Relaxed structures: Al0.6875Ga0.3125Sb/CdSe on GaSb(110)

Each layer is strained to the substrate's lattice, and an alloy is one quasirandom cell.

A superlattice of the two layers (Al22Cd32Ga10Sb32Se32), relaxed in r2SCAN:
128
Lattice="8.6394 0 0 0 12.218 0 0 0 34.7655" pbc="T T T"
Al 4.323 0.152 1.067
Al 8.637 0.152 1.082
Sb 6.481 4.749 1.136
Sb 2.159 4.758 1.143
Al 4.324 6.266 1.071
Al 8.635 6.268 1.057
Sb 2.161 10.863 1.139
Sb 6.479 10.851 1.152
Sb 4.32 1.719 3.232
Sb 4.326 7.834 3.244
Sb 8.632 7.836 3.223
Sb 0 1.715 3.256
Al 2.161 3.262 3.321
Al 6.479 3.262 3.32
Al 2.158 9.37 3.317
Ga 6.48 9.367 3.326
Al 4.319 0.201 5.427
Ga 8.638 0.188 5.434
Ga 4.322 6.327 5.428
Al 8.638 6.327 5.42
Sb 2.167 4.793 5.49
Sb 6.473 4.791 5.49
Sb 2.155 10.884 5.495
Sb 6.484 10.879 5.49
Sb 4.322 1.72 7.615
Sb 8.638 1.716 7.606
Sb 0.001 7.843 7.611
Sb 4.321 7.842 7.607
Al 2.161 3.26 7.662
Al 6.479 3.26 7.66
Ga 2.159 9.367 7.659
Ga 6.482 9.366 7.659
Al 4.322 0.195 9.793
Al 8.638 0.194 9.793
Sb 2.158 4.778 9.849
Sb 6.483 4.774 9.847
Al 4.323 6.316 9.793
Al 8.637 6.321 9.793
Sb 2.162 10.877 9.833
Sb 6.479 10.869 9.84
Sb 0 1.715 11.981
Sb 4.32 1.716 11.975
Al 2.161 3.258 12.041
Al 6.478 3.257 12.043
Sb 4.325 7.835 11.979
Sb 8.633 7.837 11.973
Al 2.157 9.371 12.03
Ga 6.48 9.364 12.028
Ga 4.322 6.318 14.136
Al 8.636 6.316 14.144
Al 4.321 0.219 14.166
Ga 8.638 0.216 14.157
Sb 2.168 4.782 14.232
Sb 6.471 4.778 14.236
Sb 2.153 10.902 14.217
Sb 6.487 10.895 14.201
Sb 4.321 1.697 16.35
Sb 8.638 1.694 16.33
Sb 0 7.8 16.328
Sb 4.321 7.795 16.311
Ga 2.159 9.293 16.323
Ga 6.482 9.294 16.315
Al 2.162 3.209 16.399
Al 6.478 3.211 16.404
Cd 4.319 6.045 18.44
Cd 0 12.12 18.425
Cd 4.32 12.121 18.44
Se 2.157 4.428 18.503
Se 6.482 4.429 18.507
Cd 0 6.049 18.453
Se 2.162 10.524 18.478
Se 6.478 10.525 18.472
Cd 2.161 8.951 20.642
Cd 6.479 8.952 20.638
Se 0 1.298 20.706
Se 4.32 1.302 20.715
Cd 2.159 2.82 20.669
Cd 6.481 2.819 20.671
Se 0 7.424 20.726
Se 4.32 7.42 20.717
Se 2.16 4.365 22.828
Se 6.48 4.365 22.828
Se 2.16 10.473 22.823
Se 6.479 10.473 22.822
Cd 0 5.901 22.889
Cd 4.32 5.902 22.885
Cd 0 12.008 22.883
Cd 4.32 12.008 22.888
Se 0 1.314 25.047
Se 4.32 1.316 25.05
Cd 2.159 2.852 25.004
Cd 6.48 2.852 25.003
Se 4.32 7.425 25.049
Cd 2.16 8.963 24.999
Cd 6.479 8.964 24.999
Se 0 7.426 25.05
Se 2.16 4.369 27.181
Se 6.479 4.369 27.179
Cd 0 5.906 27.222
Cd 4.319 5.907 27.223
Se 2.16 10.478 27.178
Se 6.48 10.476 27.179
Cd -0.001 12.015 27.223
Cd 4.32 12.014 27.222
Cd 2.159 2.842 29.339
Cd 6.48 2.843 29.337
Cd 2.16 8.953 29.337
Cd 6.479 8.953 29.341
Se 0 1.308 29.403
Se 4.32 1.309 29.4
Se 0 7.419 29.399
Se 4.319 7.418 29.402
Se 2.16 4.354 31.514
Se 6.479 4.357 31.509
Se 2.159 10.468 31.51
Se 6.48 10.467 31.514
Cd 0.001 5.877 31.558
Cd 4.319 5.879 31.564
Cd 0 11.991 31.569
Cd 4.32 11.988 31.561
Se 4.321 1.368 33.727
Se 8.638 1.367 33.739
Se 0 7.482 33.718
Se 4.32 7.48 33.729
Cd 2.16 2.988 33.803
Cd 6.48 2.987 33.793
Cd 2.16 9.099 33.796
Cd 6.479 9.099 33.801
